Relaxed structures: In0.25Ga0.75Sb/Al0.5625Ga0.4375Sb on GaSb(001)

Each layer is strained to the substrate's lattice, and an alloy is one quasirandom cell.

A superlattice of the two layers (Al13Ga28In7Sb48), relaxed in r2SCAN:
96
Lattice="8.6394 0 0 0 8.6394 0 0 0 37.4575" pbc="T T T"
Ga 4.381 0.002 0.778
In 8.59 0.004 0.772
Ga 4.365 4.318 0.78
Ga 8.584 4.32 0.762
Sb 2.149 4.321 2.206
Sb 2.255 0.003 2.291
Sb 6.478 4.314 2.394
Sb 6.398 0.01 2.48
In 2.166 2.187 3.975
Ga 6.457 2.183 3.998
In 2.166 6.458 3.973
Ga 6.459 6.461 3.957
Sb 4.394 2.173 5.633
Sb 8.551 2.161 5.61
Sb 4.417 6.468 5.598
Sb 8.53 6.48 5.577
Ga 4.363 4.337 7.127
Ga 8.586 4.336 7.123
Ga 4.366 8.624 7.129
Ga 8.586 8.624 7.126
Sb 2.167 4.399 8.578
Sb 2.157 8.551 8.597
Sb 6.476 0.002 8.725
Sb 6.462 4.322 8.702
In 2.176 2.167 10.236
Ga 6.456 2.178 10.232
Ga 2.181 6.46 10.219
Ga 6.462 6.467 10.228
Sb 8.629 6.405 11.717
Sb 8.532 2.245 11.811
Sb 4.339 6.48 11.797
Sb 4.422 2.156 11.887
Ga 4.371 4.341 13.371
Ga 8.576 4.352 13.365
Ga 4.389 8.615 13.381
In 8.582 8.617 13.397
Sb 2.152 4.326 14.791
Sb 2.263 0.001 14.894
Sb 6.472 4.345 15.002
Sb 6.388 8.621 15.105
In 2.178 2.196 16.566
Ga 6.451 2.19 16.576
In 2.178 6.451 16.573
Ga 6.45 6.454 16.608
Sb 4.403 2.192 18.233
Sb 8.548 2.162 18.18
Sb 4.398 6.451 18.246
Sb 8.552 6.481 18.192
Al 4.355 0.003 19.747
Al 8.604 0.003 19.732
Al 8.61 4.32 19.725
Ga 4.362 4.32 19.785
Sb 2.16 4.321 21.248
Sb 6.484 0.002 21.33
Sb 6.493 4.318 21.327
Sb 2.157 8.636 21.25
Al 2.161 2.164 22.804
Ga 2.161 6.471 22.792
Ga 6.484 6.474 22.845
Ga 6.484 2.166 22.851
Sb 0.015 6.472 24.349
Sb 4.31 6.472 24.346
Sb 0.004 2.167 24.364
Sb 4.321 2.166 24.361
Ga 0.002 4.325 25.889
Ga 4.32 4.324 25.889
Al 0.003 8.634 25.894
Al 4.322 8.634 25.893
Sb 2.162 0 27.433
Sb 2.16 4.319 27.42
Sb 6.482 4.324 27.423
Sb 6.483 8.627 27.438
Al 2.16 2.162 28.969
Al 6.485 2.159 28.976
Al 2.159 6.476 28.966
Ga 6.482 6.47 28.969
Sb 0.007 2.159 30.525
Sb 4.318 2.156 30.513
Sb 4.326 6.48 30.501
Sb 8.635 6.479 30.511
Ga 4.318 4.324 32.019
Al 0.009 4.325 32.063
Al 0.007 8.632 32.072
Al 4.317 8.633 32.066
Sb 6.478 0 33.605
Sb 2.196 4.326 33.586
Sb 6.45 4.32 33.556
Sb 2.165 8.624 33.632
Ga 6.454 2.182 35.101
Ga 6.455 6.457 35.099
Al 2.187 2.175 35.15
Ga 2.188 6.454 35.159
Sb 8.608 2.25 36.604
Sb 8.612 6.395 36.606
Sb 4.357 2.161 36.702
Sb 4.355 6.477 36.701
